Relaxed crystal structures

MgAl2Ge2N4 (P-3m1), relaxed in r2SCAN:
{"group": "P-3m1", "cell": {"a": 3.037, "c": 14.123}, "sites": [["Mg", "1a", 0, 0, 0], ["N", "2d", "1/3", "2/3", 0.0996], ["Al", "2d", "2/3", "1/3", 0.1593], ["N", "2d", "2/3", "1/3", 0.287], ["Ge", "2d", "1/3", "2/3", 0.3602]]}

GeN (P3m1), relaxed in r2SCAN:
{"group": "P3m1", "cell": {"a": 3.059, "c": 7.223}, "sites": [["N", "1a", 0, 0, 0], ["Ge", "1b", "1/3", "2/3", 0.0776], ["N", "1b", "1/3", "2/3", 0.337], ["Ge", "1c", "2/3", "1/3", 0.478]]}

Li2Ca13Ge18N32 (C2), relaxed in r2SCAN:
{"group": "I2", "cell": {"a": 10.823, "b": 14.63, "c": 10.737, "beta": 89.97}, "sites": [["Li", "2a", 0, 0.0802, 0], ["Li", "2a", 0, 0.9177, 0], ["Ca", "2b", 0.5, 0.0115, 0], ["Ca", "2b", 0.5, 0.5193, 0], ["Ca", "2a", 0, 0.4835, 0], ["Ca", "4c", 0.0276, 0.1623, 0.2424], ["Ca", "4c", 0.4922, 0.1082, 0.2586], ["Ca", "4c", 0.2518, 0.2317, 0.756], ["Ca", "4c", 0.2453, 0.3879, -0.008], ["Ca", "4c", 0.2409, 0.3531, 0.4881], ["Ge", "4c", 0.2951, 0.277, 0.2322], ["Ge", "4c", 0.2455, -0.0046, 0.2469], ["Ge", "4c", 0.2464, 0.004, 0.769], ["Ge", "4c", 0.2456, 0.1305, 0.0128], ["Ge", "4c", 0.2481, 0.1142, 0.5092], ["Ge", "2a", 0, 0.2643, 0], ["Ge", "2a", 0, 0.7344, 0], ["Ge", "2b", 0.5, 0.2592, 0], ["Ge", "2b", 0.5, 0.7407, 0], ["Ge", "4c", 0, 0.3812, 0.2558], ["Ge", "4c", 0.5183, 0.3741, 0.2552], ["N", "4c", 0.1584, 0.0625, 0.1292], ["N", "4c", 0.6663, 0.0785, 0.1181], ["N", "4c", 0.1582, 0.0635, 0.6445], ["N", "4c", 0.6756, 0.0417, 0.6109], ["N", "4c", 0.376, 0.198, 0.097], ["N", "4c", 0.8786, 0.1925, 0.0739], ["N", "4c", 0.3759, 0.1768, 0.5859], ["N", "4c", 0.8778, 0.1717, 0.5708], ["N", "4c", 0.4289, 0.3042, 0.373], ["N", "4c", 0.9216, 0.3028, 0.3685], ["N", "4c", 0.4057, 0.3165, 0.8778], ["N", "4c", 0.9211, 0.3314, 0.8812], ["N", "4c", 0.1199, 0.4485, 0.3422], ["N", "4c", 0.6341, 0.4295, 0.3546], ["N", "4c", 0.1231, 0.4508, 0.819], ["N", "4c", 0.6324, 0.4111, 0.8218]]}

NaCeGe2N4 (I-4), relaxed in r2SCAN:
{"group": "I-4", "cell": {"a": 5.45, "c": 7.15}, "sites": [["Ce", "2a", 0, 0, 0], ["Na", "2c", 0, 0.5, 0.25], ["Ge", "2b", 0, 0, 0.5], ["Ge", "2d", 0, 0.5, 0.75], ["N", "8g", 0.334, 0.2558, 0.1322]]}

Mg16Ge16AsN31 (P1), relaxed in r2SCAN:
{"group": "P1", "cell": {"a": 11.039, "b": 10.118, "c": 10.459, "alpha": 58.76, "beta": 90.1, "gamma": 57.03}, "sites": [["Mg", "1a", 0.229, 0.625, 0.185], ["Mg", "1a", 0.7245, 0.6207, 0.1865], ["Mg", "1a", 0.231, 0.6148, 0.6859], ["Mg", "1a", 0.7329, 0.6191, 0.6861], ["Mg", "1a", 0.3065, 0.3689, 0.0772], ["Mg", "1a", 0.7726, 0.3725, 0.0565], ["Mg", "1a", 0.2696, 0.3726, 0.5467], ["Mg", "1a", 0.7677, 0.372, 0.5607], ["Mg", "1a", 0.3502, 0.8759, 0.0564], ["Mg", "1a", 0.8519, 0.8765, 0.058], ["Mg", "1a", 0.359, 0.867, 0.564], ["Mg", "1a", 0.8543, 0.8689, 0.5608], ["Mg", "1a", 0.1537, 0.0651, 0.2316], ["Mg", "1a", 0.6541, 0.1146, 0.1859], ["Mg", "1a", 0.1424, 0.117, 0.6735], ["Mg", "1a", 0.642, 0.1253, 0.6842], ["Ge", "1a", 0.1047, 0.3614, 0.7906], ["Ge", "1a", 0.8785, 0.6478, 0.9347], ["Ge", "1a", 0.4759, 0.1185, 0.4412], ["Ge", "1a", 0.9696, 0.1206, 0.4402], ["Ge", "1a", 0.4733, 0.1233, 0.9349], ["Ge", "1a", 0.9748, 0.1195, 0.9359], ["Ge", "1a", 0.0245, 0.8641, 0.3151], ["Ge", "1a", 0.525, 0.8717, 0.3116], ["Ge", "1a", 0.0245, 0.8697, 0.8142], ["Ge", "1a", 0.5194, 0.8771, 0.8118], ["Ge", "1a", 0.0968, 0.372, 0.3105], ["Ge", "1a", 0.5991, 0.3693, 0.3123], ["Ge", "1a", 0.5995, 0.3706, 0.8146], ["Ge", "1a", 0.4045, 0.6146, 0.4412], ["Ge", "1a", 0.8962, 0.622, 0.431], ["Ge", "1a", 0.4007, 0.6268, 0.9349], ["As", "1a", 0.1037, 0.361, 0.0072], ["N", "1a", 0.4866, 0.0968, 0.1273], ["N", "1a", 0.9737, 0.0949, 0.1273], ["N", "1a", 0.4783, 0.1012, 0.627], ["N", "1a", 0.9697, 0.1026, 0.6259], ["N", "1a", 0.023, 0.888, 0.4822], ["N", "1a", 0.5231, 0.8903, 0.4816], ["N", "1a", 0.022, 0.8883, 0.9829], ["N", "1a", 0.5199, 0.8925, 0.9824], ["N", "1a", 0.0797, 0.391, 0.4795], ["N", "1a", 0.5833, 0.3872, 0.4821], ["N", "1a", 0.5815, 0.3919, 0.9828], ["N", "1a", 0.4168, 0.6024, 0.1258], ["N", "1a", 0.9076, 0.6106, 0.1311], ["N", "1a", 0.4178, 0.6006, 0.627], ["N", "1a", 0.9161, 0.6023, 0.6178], ["N", "1a", 0.2284, 0.6418, 0.3764], ["N", "1a", 0.724, 0.6393, 0.3772], ["N", "1a", 0.2289, 0.6462, 0.8731], ["N", "1a", 0.7172, 0.6509, 0.8742], ["N", "1a", 0.2731, 0.3546, 0.2802], ["N", "1a", 0.771, 0.3503, 0.2705], ["N", "1a", 0.2775, 0.3475, 0.7579], ["N", "1a", 0.7716, 0.3523, 0.7735], ["N", "1a", 0.3767, 0.8427, 0.2757], ["N", "1a", 0.8723, 0.8485, 0.2708], ["N", "1a", 0.371, 0.8544, 0.7691], ["N", "1a", 0.8636, 0.864, 0.7675], ["N", "1a", 0.1283, 0.1339, 0.3913], ["N", "1a", 0.6264, 0.1404, 0.3748], ["N", "1a", 0.1266, 0.1325, 0.8644], ["N", "1a", 0.6273, 0.1423, 0.8771]]}

Zn16Ge16AsN31 (P1), relaxed in r2SCAN:
{"group": "P1", "cell": {"a": 10.959, "b": 9.975, "c": 10.472, "alpha": 58.29, "beta": 90.1, "gamma": 56.71}, "sites": [["Zn", "1a", 0.229, 0.625, 0.185], ["Zn", "1a", 0.7238, 0.6218, 0.187], ["Zn", "1a", 0.2301, 0.6181, 0.6866], ["Zn", "1a", 0.7309, 0.6213, 0.6865], ["Zn", "1a", 0.3008, 0.373, 0.072], ["Zn", "1a", 0.7719, 0.3721, 0.0596], ["Zn", "1a", 0.271, 0.373, 0.5511], ["Zn", "1a", 0.7687, 0.3716, 0.5617], ["Zn", "1a", 0.3519, 0.8733, 0.0601], ["Zn", "1a", 0.8522, 0.877, 0.06], ["Zn", "1a", 0.3568, 0.8685, 0.5623], ["Zn", "1a", 0.8548, 0.8673, 0.5631], ["Zn", "1a", 0.1531, 0.0763, 0.2216], ["Zn", "1a", 0.6504, 0.1198, 0.1869], ["Zn", "1a", 0.1418, 0.1196, 0.6775], ["Zn", "1a", 0.6417, 0.1275, 0.684], ["Ge", "1a", 0.1044, 0.3652, 0.7885], ["Ge", "1a", 0.8762, 0.6489, 0.9323], ["Ge", "1a", 0.4772, 0.1194, 0.4386], ["Ge", "1a", 0.9722, 0.1204, 0.4381], ["Ge", "1a", 0.4756, 0.1232, 0.9338], ["Ge", "1a", 0.9763, 0.1202, 0.9351], ["Ge", "1a", 0.0237, 0.8662, 0.3137], ["Ge", "1a", 0.5236, 0.8718, 0.3104], ["Ge", "1a", 0.0228, 0.8713, 0.8117], ["Ge", "1a", 0.517, 0.8786, 0.8086], ["Ge", "1a", 0.0986, 0.3727, 0.3083], ["Ge", "1a", 0.6006, 0.3699, 0.311], ["Ge", "1a", 0.6011, 0.3717, 0.812], ["Ge", "1a", 0.4023, 0.6152, 0.4393], ["Ge", "1a", 0.8945, 0.6237, 0.4283], ["Ge", "1a", 0.4001, 0.6268, 0.9332], ["As", "1a", 0.1102, 0.3601, 0.0061], ["N", "1a", 0.4878, 0.0999, 0.1244], ["N", "1a", 0.9752, 0.1006, 0.1242], ["N", "1a", 0.4788, 0.106, 0.6227], ["N", "1a", 0.9725, 0.1069, 0.6222], ["N", "1a", 0.0212, 0.8846, 0.4836], ["N", "1a", 0.5213, 0.8874, 0.4814], ["N", "1a", 0.0211, 0.8857, 0.9828], ["N", "1a", 0.5187, 0.8899, 0.9815], ["N", "1a", 0.0854, 0.3879, 0.4792], ["N", "1a", 0.5881, 0.3844, 0.4822], ["N", "1a", 0.5872, 0.389, 0.9819], ["N", "1a", 0.4128, 0.6063, 0.122], ["N", "1a", 0.9028, 0.6157, 0.1266], ["N", "1a", 0.4129, 0.6049, 0.6232], ["N", "1a", 0.9096, 0.6075, 0.6135], ["N", "1a", 0.2288, 0.6384, 0.3731], ["N", "1a", 0.7251, 0.636, 0.3741], ["N", "1a", 0.2301, 0.6443, 0.8697], ["N", "1a", 0.7181, 0.6466, 0.8714], ["N", "1a", 0.2731, 0.3574, 0.2713], ["N", "1a", 0.7704, 0.3547, 0.2646], ["N", "1a", 0.2761, 0.3543, 0.7535], ["N", "1a", 0.7714, 0.3563, 0.7661], ["N", "1a", 0.3745, 0.8452, 0.2698], ["N", "1a", 0.8686, 0.8551, 0.2643], ["N", "1a", 0.3668, 0.86, 0.7613], ["N", "1a", 0.8612, 0.8677, 0.7604], ["N", "1a", 0.1297, 0.1327, 0.3841], ["N", "1a", 0.6308, 0.1359, 0.3746], ["N", "1a", 0.1313, 0.129, 0.8662], ["N", "1a", 0.6303, 0.1393, 0.8736]]}

Mg2Zn14Ge16AsN31 (P1), no spin, relaxed in r2SCAN:
{"group": "P1", "cell": {"a": 10.963, "b": 9.991, "c": 10.48, "alpha": 58.3, "beta": 90.16, "gamma": 56.82}, "sites": [["Zn", "1a", 0.229, 0.625, 0.185], ["Zn", "1a", 0.7258, 0.6203, 0.1868], ["Zn", "1a", 0.2309, 0.6177, 0.6855], ["Zn", "1a", 0.7326, 0.6199, 0.6864], ["Mg", "1a", 0.3152, 0.3693, 0.0758], ["Zn", "1a", 0.7725, 0.3712, 0.0585], ["Zn", "1a", 0.2728, 0.3715, 0.5514], ["Zn", "1a", 0.7698, 0.3703, 0.5615], ["Zn", "1a", 0.3534, 0.872, 0.0595], ["Zn", "1a", 0.8536, 0.8753, 0.0589], ["Zn", "1a", 0.3583, 0.8679, 0.5621], ["Zn", "1a", 0.8561, 0.8663, 0.5625], ["Mg", "1a", 0.1557, 0.0656, 0.2279], ["Zn", "1a", 0.6559, 0.1137, 0.1874], ["Zn", "1a", 0.1426, 0.1199, 0.6769], ["Zn", "1a", 0.644, 0.1256, 0.6842], ["Ge", "1a", 0.1058, 0.3642, 0.7899], ["Ge", "1a", 0.8788, 0.647, 0.932], ["Ge", "1a", 0.4783, 0.1174, 0.4398], ["Ge", "1a", 0.9726, 0.1212, 0.4378], ["Ge", "1a", 0.4781, 0.1202, 0.934], ["Ge", "1a", 0.9763, 0.1195, 0.9342], ["Ge", "1a", 0.0233, 0.8648, 0.3126], ["Ge", "1a", 0.5273, 0.8676, 0.3106], ["Ge", "1a", 0.0238, 0.8712, 0.81], ["Ge", "1a", 0.5197, 0.8772, 0.8086], ["Ge", "1a", 0.1001, 0.3716, 0.3087], ["Ge", "1a", 0.6015, 0.369, 0.3095], ["Ge", "1a", 0.6018, 0.3709, 0.8114], ["Ge", "1a", 0.4061, 0.6115, 0.4393], ["Ge", "1a", 0.897, 0.62, 0.4299], ["Ge", "1a", 0.3998, 0.6307, 0.9293], ["As", "1a", 0.1127, 0.361, 0.0058], ["N", "1a", 0.4929, 0.0933, 0.1253], ["N", "1a", 0.9731, 0.0996, 0.1224], ["N", "1a", 0.4809, 0.1046, 0.6233], ["N", "1a", 0.9724, 0.1077, 0.6214], ["N", "1a", 0.0226, 0.8852, 0.4815], ["N", "1a", 0.5231, 0.8859, 0.481], ["N", "1a", 0.0221, 0.8849, 0.9816], ["N", "1a", 0.5206, 0.8877, 0.9814], ["N", "1a", 0.0872, 0.3869, 0.4799], ["N", "1a", 0.5898, 0.3816, 0.4817], ["N", "1a", 0.5857, 0.389, 0.981], ["N", "1a", 0.4133, 0.605, 0.1208], ["N", "1a", 0.9043, 0.6144, 0.1264], ["N", "1a", 0.4143, 0.6041, 0.622], ["N", "1a", 0.9115, 0.6063, 0.6138], ["N", "1a", 0.2298, 0.6386, 0.3725], ["N", "1a", 0.7283, 0.6319, 0.3755], ["N", "1a", 0.2299, 0.649, 0.8651], ["N", "1a", 0.7197, 0.6454, 0.8711], ["N", "1a", 0.2745, 0.3556, 0.2734], ["N", "1a", 0.7712, 0.3541, 0.2636], ["N", "1a", 0.2783, 0.3522, 0.754], ["N", "1a", 0.7718, 0.3559, 0.7652], ["N", "1a", 0.3792, 0.8405, 0.2703], ["N", "1a", 0.8703, 0.8513, 0.2646], ["N", "1a", 0.3682, 0.8614, 0.7593], ["N", "1a", 0.8618, 0.8677, 0.7591], ["N", "1a", 0.1301, 0.1334, 0.3847], ["N", "1a", 0.6304, 0.1361, 0.3721], ["N", "1a", 0.1321, 0.1283, 0.8663], ["N", "1a", 0.6319, 0.1383, 0.8731]]}

Mg16Ge10Si6AsN31 (P1), relaxed in r2SCAN:
{"group": "P1", "cell": {"a": 10.89, "b": 9.988, "c": 10.299, "alpha": 58.94, "beta": 90.09, "gamma": 57.02}, "sites": [["Mg", "1a", 0.229, 0.625, 0.185], ["Mg", "1a", 0.7188, 0.6183, 0.1847], ["Mg", "1a", 0.2297, 0.6165, 0.6776], ["Mg", "1a", 0.7251, 0.6208, 0.6814], ["Mg", "1a", 0.311, 0.3709, 0.0768], ["Mg", "1a", 0.7617, 0.3738, 0.0516], ["Mg", "1a", 0.2687, 0.3758, 0.5384], ["Mg", "1a", 0.7538, 0.3776, 0.5547], ["Mg", "1a", 0.3476, 0.8706, 0.0537], ["Mg", "1a", 0.8472, 0.8786, 0.056], ["Mg", "1a", 0.3566, 0.8636, 0.5618], ["Mg", "1a", 0.846, 0.874, 0.5532], ["Mg", "1a", 0.1487, 0.0607, 0.231], ["Mg", "1a", 0.6534, 0.1188, 0.1806], ["Mg", "1a", 0.138, 0.1147, 0.6712], ["Mg", "1a", 0.6363, 0.1312, 0.6747], ["Ge", "1a", 0.1022, 0.3609, 0.7897], ["Ge", "1a", 0.8767, 0.6444, 0.9332], ["Si", "1a", 0.4718, 0.1222, 0.4376], ["Ge", "1a", 0.9597, 0.1232, 0.4351], ["Ge", "1a", 0.4708, 0.1264, 0.9296], ["Ge", "1a", 0.9668, 0.1206, 0.9347], ["Si", "1a", 0.0214, 0.866, 0.3127], ["Ge", "1a", 0.5192, 0.8748, 0.3089], ["Ge", "1a", 0.0226, 0.8681, 0.8119], ["Ge", "1a", 0.5154, 0.8758, 0.8073], ["Ge", "1a", 0.096, 0.3698, 0.3096], ["Si", "1a", 0.5872, 0.374, 0.305], ["Si", "1a", 0.5915, 0.3751, 0.8071], ["Si", "1a", 0.3984, 0.6177, 0.4353], ["Ge", "1a", 0.8943, 0.6219, 0.4301], ["Si", "1a", 0.3978, 0.625, 0.9298], ["As", "1a", 0.1087, 0.3551, 0.012], ["N", "1a", 0.4864, 0.0966, 0.1247], ["N", "1a", 0.9656, 0.0892, 0.1315], ["N", "1a", 0.4768, 0.0975, 0.6185], ["N", "1a", 0.9591, 0.1074, 0.6217], ["N", "1a", 0.0181, 0.8897, 0.4715], ["N", "1a", 0.5154, 0.9056, 0.4747], ["N", "1a", 0.0206, 0.8846, 0.9832], ["N", "1a", 0.5162, 0.8942, 0.9782], ["N", "1a", 0.0788, 0.3888, 0.4802], ["N", "1a", 0.5605, 0.4052, 0.46], ["N", "1a", 0.5639, 0.4061, 0.9624], ["N", "1a", 0.4213, 0.5904, 0.1179], ["N", "1a", 0.9037, 0.6101, 0.1309], ["N", "1a", 0.4255, 0.589, 0.6198], ["N", "1a", 0.9106, 0.6028, 0.6185], ["N", "1a", 0.221, 0.6593, 0.3721], ["N", "1a", 0.7198, 0.6398, 0.3764], ["N", "1a", 0.2311, 0.6505, 0.8672], ["N", "1a", 0.7149, 0.6457, 0.8739], ["N", "1a", 0.2783, 0.3478, 0.287], ["N", "1a", 0.7546, 0.3499, 0.2698], ["N", "1a", 0.2744, 0.3497, 0.7516], ["N", "1a", 0.7588, 0.3524, 0.774], ["N", "1a", 0.375, 0.8331, 0.2809], ["N", "1a", 0.8783, 0.8462, 0.274], ["N", "1a", 0.3687, 0.8431, 0.7746], ["N", "1a", 0.8596, 0.8634, 0.7639], ["N", "1a", 0.1231, 0.1329, 0.3906], ["N", "1a", 0.6102, 0.1554, 0.3698], ["N", "1a", 0.1211, 0.1321, 0.8639], ["N", "1a", 0.6228, 0.1543, 0.8697]]}

CaMg15Ge16AsN31 (P1), no spin, relaxed in r2SCAN:
{"group": "P1", "cell": {"a": 11.02, "b": 10.13, "c": 10.482, "alpha": 59.02, "beta": 90.61, "gamma": 57.43}, "sites": [["Mg", "1a", 0.229, 0.625, 0.185], ["Mg", "1a", 0.7324, 0.6117, 0.1849], ["Mg", "1a", 0.2353, 0.6104, 0.6754], ["Mg", "1a", 0.7396, 0.6111, 0.6813], ["Ca", "1a", 0.3516, 0.36, 0.0877], ["Mg", "1a", 0.7765, 0.3664, 0.051], ["Mg", "1a", 0.278, 0.3617, 0.539], ["Mg", "1a", 0.7716, 0.3665, 0.5567], ["Mg", "1a", 0.357, 0.8672, 0.0517], ["Mg", "1a", 0.8599, 0.8662, 0.0537], ["Mg", "1a", 0.3626, 0.8622, 0.5565], ["Mg", "1a", 0.8585, 0.8628, 0.557], ["Mg", "1a", 0.1588, 0.0669, 0.2197], ["Mg", "1a", 0.6739, 0.0942, 0.1828], ["Mg", "1a", 0.1472, 0.1105, 0.6716], ["Mg", "1a", 0.6519, 0.1184, 0.6811], ["Ge", "1a", 0.1142, 0.3532, 0.79], ["Ge", "1a", 0.891, 0.6349, 0.9329], ["Ge", "1a", 0.4831, 0.1071, 0.4441], ["Ge", "1a", 0.9729, 0.1165, 0.4343], ["Ge", "1a", 0.4838, 0.1098, 0.9306], ["Ge", "1a", 0.9802, 0.1134, 0.9316], ["Ge", "1a", 0.0313, 0.8585, 0.3119], ["Ge", "1a", 0.5344, 0.8598, 0.3081], ["Ge", "1a", 0.0285, 0.8693, 0.8042], ["Ge", "1a", 0.533, 0.8653, 0.8096], ["Ge", "1a", 0.1014, 0.364, 0.3113], ["Ge", "1a", 0.6022, 0.3642, 0.3044], ["Ge", "1a", 0.6044, 0.3637, 0.8099], ["Ge", "1a", 0.4107, 0.6088, 0.436], ["Ge", "1a", 0.9046, 0.6108, 0.4317], ["Ge", "1a", 0.4031, 0.6336, 0.919], ["As", "1a", 0.1248, 0.3562, 0.0059], ["N", "1a", 0.5108, 0.067, 0.127], ["N", "1a", 0.9782, 0.0896, 0.1227], ["N", "1a", 0.4928, 0.0877, 0.6291], ["N", "1a", 0.9692, 0.1045, 0.617], ["N", "1a", 0.0243, 0.8856, 0.476], ["N", "1a", 0.5283, 0.8841, 0.4761], ["N", "1a", 0.0279, 0.8833, 0.9764], ["N", "1a", 0.5293, 0.8796, 0.9793], ["N", "1a", 0.0836, 0.3808, 0.4806], ["N", "1a", 0.5863, 0.382, 0.4743], ["N", "1a", 0.5804, 0.3869, 0.9776], ["N", "1a", 0.4169, 0.5948, 0.1175], ["N", "1a", 0.9152, 0.6012, 0.1283], ["N", "1a", 0.4254, 0.5935, 0.6217], ["N", "1a", 0.9245, 0.5938, 0.6172], ["N", "1a", 0.2334, 0.637, 0.3755], ["N", "1a", 0.7325, 0.6266, 0.3787], ["N", "1a", 0.2277, 0.6671, 0.8434], ["N", "1a", 0.7284, 0.6384, 0.8711], ["N", "1a", 0.2774, 0.3486, 0.2973], ["N", "1a", 0.774, 0.3453, 0.2634], ["N", "1a", 0.2877, 0.3357, 0.7537], ["N", "1a", 0.777, 0.3453, 0.7707], ["N", "1a", 0.3824, 0.8355, 0.2705], ["N", "1a", 0.8855, 0.8323, 0.2694], ["N", "1a", 0.3791, 0.8536, 0.7595], ["N", "1a", 0.8699, 0.8563, 0.7638], ["N", "1a", 0.1319, 0.1286, 0.385], ["N", "1a", 0.6265, 0.1374, 0.3631], ["N", "1a", 0.1328, 0.1263, 0.8628], ["N", "1a", 0.6363, 0.1339, 0.8732]]}

CaMg15Ge16AsN31 (P1), relaxed in r2SCAN:
{"group": "P1", "cell": {"a": 11.02, "b": 10.13, "c": 10.482, "alpha": 59.02, "beta": 90.61, "gamma": 57.43}, "sites": [["Mg", "1a", 0.229, 0.625, 0.185], ["Mg", "1a", 0.7324, 0.6117, 0.1849], ["Mg", "1a", 0.2353, 0.6104, 0.6754], ["Mg", "1a", 0.7396, 0.6111, 0.6813], ["Ca", "1a", 0.3516, 0.36, 0.0877], ["Mg", "1a", 0.7765, 0.3664, 0.051], ["Mg", "1a", 0.278, 0.3617, 0.539], ["Mg", "1a", 0.7716, 0.3665, 0.5567], ["Mg", "1a", 0.357, 0.8672, 0.0517], ["Mg", "1a", 0.8599, 0.8662, 0.0537], ["Mg", "1a", 0.3626, 0.8622, 0.5565], ["Mg", "1a", 0.8585, 0.8629, 0.557], ["Mg", "1a", 0.1588, 0.0669, 0.2197], ["Mg", "1a", 0.6739, 0.0942, 0.1828], ["Mg", "1a", 0.1472, 0.1105, 0.6716], ["Mg", "1a", 0.6519, 0.1184, 0.6811], ["Ge", "1a", 0.1142, 0.3532, 0.79], ["Ge", "1a", 0.891, 0.6349, 0.9329], ["Ge", "1a", 0.4831, 0.1071, 0.4441], ["Ge", "1a", 0.9729, 0.1165, 0.4343], ["Ge", "1a", 0.4838, 0.1098, 0.9306], ["Ge", "1a", 0.9802, 0.1134, 0.9316], ["Ge", "1a", 0.0313, 0.8585, 0.3119], ["Ge", "1a", 0.5344, 0.8598, 0.3081], ["Ge", "1a", 0.0285, 0.8693, 0.8042], ["Ge", "1a", 0.533, 0.8653, 0.8096], ["Ge", "1a", 0.1014, 0.364, 0.3113], ["Ge", "1a", 0.6022, 0.3642, 0.3044], ["Ge", "1a", 0.6044, 0.3637, 0.8099], ["Ge", "1a", 0.4107, 0.6088, 0.436], ["Ge", "1a", 0.9046, 0.6108, 0.4317], ["Ge", "1a", 0.4031, 0.6336, 0.919], ["As", "1a", 0.1248, 0.3562, 0.0059], ["N", "1a", 0.5108, 0.067, 0.127], ["N", "1a", 0.9782, 0.0896, 0.1227], ["N", "1a", 0.4928, 0.0877, 0.6291], ["N", "1a", 0.9692, 0.1045, 0.617], ["N", "1a", 0.0243, 0.8856, 0.4759], ["N", "1a", 0.5283, 0.8841, 0.4761], ["N", "1a", 0.0279, 0.8833, 0.9764], ["N", "1a", 0.5293, 0.8796, 0.9793], ["N", "1a", 0.0836, 0.3808, 0.4806], ["N", "1a", 0.5863, 0.382, 0.4743], ["N", "1a", 0.5804, 0.3869, 0.9776], ["N", "1a", 0.4169, 0.5948, 0.1175], ["N", "1a", 0.9152, 0.6012, 0.1283], ["N", "1a", 0.4254, 0.5935, 0.6217], ["N", "1a", 0.9245, 0.5938, 0.6172], ["N", "1a", 0.2334, 0.637, 0.3755], ["N", "1a", 0.7325, 0.6266, 0.3787], ["N", "1a", 0.2277, 0.6671, 0.8434], ["N", "1a", 0.7284, 0.6384, 0.8711], ["N", "1a", 0.2774, 0.3486, 0.2973], ["N", "1a", 0.774, 0.3453, 0.2634], ["N", "1a", 0.2877, 0.3357, 0.7537], ["N", "1a", 0.777, 0.3453, 0.7707], ["N", "1a", 0.3824, 0.8355, 0.2705], ["N", "1a", 0.8855, 0.8323, 0.2694], ["N", "1a", 0.3791, 0.8536, 0.7595], ["N", "1a", 0.8699, 0.8563, 0.7638], ["N", "1a", 0.1319, 0.1286, 0.3851], ["N", "1a", 0.6265, 0.1374, 0.3631], ["N", "1a", 0.1328, 0.1264, 0.8628], ["N", "1a", 0.6363, 0.1339, 0.8732]]}

CaMg15Ge16AsN31 (P1), relaxed in r2SCANh:
{"group": "P1", "cell": {"a": 10.992, "b": 10.104, "c": 10.452, "alpha": 59.03, "beta": 90.61, "gamma": 57.43}, "sites": [["Mg", "1a", 0.229, 0.625, 0.185], ["Mg", "1a", 0.7324, 0.6118, 0.1848], ["Mg", "1a", 0.2352, 0.6106, 0.6752], ["Mg", "1a", 0.7396, 0.6113, 0.6812], ["Ca", "1a", 0.3517, 0.3601, 0.0877], ["Mg", "1a", 0.7768, 0.3663, 0.0509], ["Mg", "1a", 0.2781, 0.3617, 0.5389], ["Mg", "1a", 0.7717, 0.3666, 0.5567], ["Mg", "1a", 0.357, 0.8673, 0.0517], ["Mg", "1a", 0.86, 0.8662, 0.0536], ["Mg", "1a", 0.3626, 0.8623, 0.5564], ["Mg", "1a", 0.8586, 0.8628, 0.557], ["Mg", "1a", 0.159, 0.0668, 0.2198], ["Mg", "1a", 0.6739, 0.0943, 0.1827], ["Mg", "1a", 0.1473, 0.1104, 0.6715], ["Mg", "1a", 0.652, 0.1185, 0.681], ["Ge", "1a", 0.1143, 0.3531, 0.7899], ["Ge", "1a", 0.891, 0.635, 0.9329], ["Ge", "1a", 0.4831, 0.1073, 0.444], ["Ge", "1a", 0.9728, 0.1167, 0.4342], ["Ge", "1a", 0.4839, 0.1098, 0.9306], ["Ge", "1a", 0.9802, 0.1134, 0.9316], ["Ge", "1a", 0.0313, 0.8586, 0.3118], ["Ge", "1a", 0.5344, 0.8599, 0.3081], ["Ge", "1a", 0.0285, 0.8695, 0.8041], ["Ge", "1a", 0.533, 0.8654, 0.8096], ["Ge", "1a", 0.1014, 0.364, 0.3114], ["Ge", "1a", 0.6022, 0.3643, 0.3043], ["Ge", "1a", 0.6045, 0.3638, 0.8099], ["Ge", "1a", 0.4107, 0.6089, 0.436], ["Ge", "1a", 0.9046, 0.6109, 0.4316], ["Ge", "1a", 0.4032, 0.6336, 0.919], ["As", "1a", 0.1246, 0.3564, 0.0057], ["N", "1a", 0.5108, 0.0668, 0.1269], ["N", "1a", 0.9785, 0.0891, 0.1227], ["N", "1a", 0.4931, 0.0874, 0.6292], ["N", "1a", 0.9692, 0.1043, 0.617], ["N", "1a", 0.0242, 0.8862, 0.4755], ["N", "1a", 0.5281, 0.8847, 0.4757], ["N", "1a", 0.0279, 0.8836, 0.9761], ["N", "1a", 0.5293, 0.8799, 0.979], ["N", "1a", 0.0834, 0.3811, 0.4805], ["N", "1a", 0.5861, 0.3825, 0.4739], ["N", "1a", 0.5802, 0.3873, 0.9772], ["N", "1a", 0.4172, 0.5945, 0.1174], ["N", "1a", 0.9155, 0.6009, 0.1284], ["N", "1a", 0.4258, 0.5932, 0.6217], ["N", "1a", 0.9248, 0.5936, 0.6172], ["N", "1a", 0.2334, 0.6374, 0.3755], ["N", "1a", 0.7325, 0.627, 0.3787], ["N", "1a", 0.2276, 0.6677, 0.8433], ["N", "1a", 0.7284, 0.6388, 0.8711], ["N", "1a", 0.2775, 0.3482, 0.2977], ["N", "1a", 0.774, 0.345, 0.2637], ["N", "1a", 0.2879, 0.3354, 0.7541], ["N", "1a", 0.7771, 0.345, 0.7711], ["N", "1a", 0.3828, 0.8351, 0.2709], ["N", "1a", 0.8857, 0.8321, 0.2697], ["N", "1a", 0.3794, 0.8533, 0.7599], ["N", "1a", 0.8702, 0.856, 0.7642], ["N", "1a", 0.1316, 0.1291, 0.385], ["N", "1a", 0.6262, 0.1379, 0.3631], ["N", "1a", 0.1325, 0.1268, 0.8627], ["N", "1a", 0.6361, 0.1344, 0.8732]]}
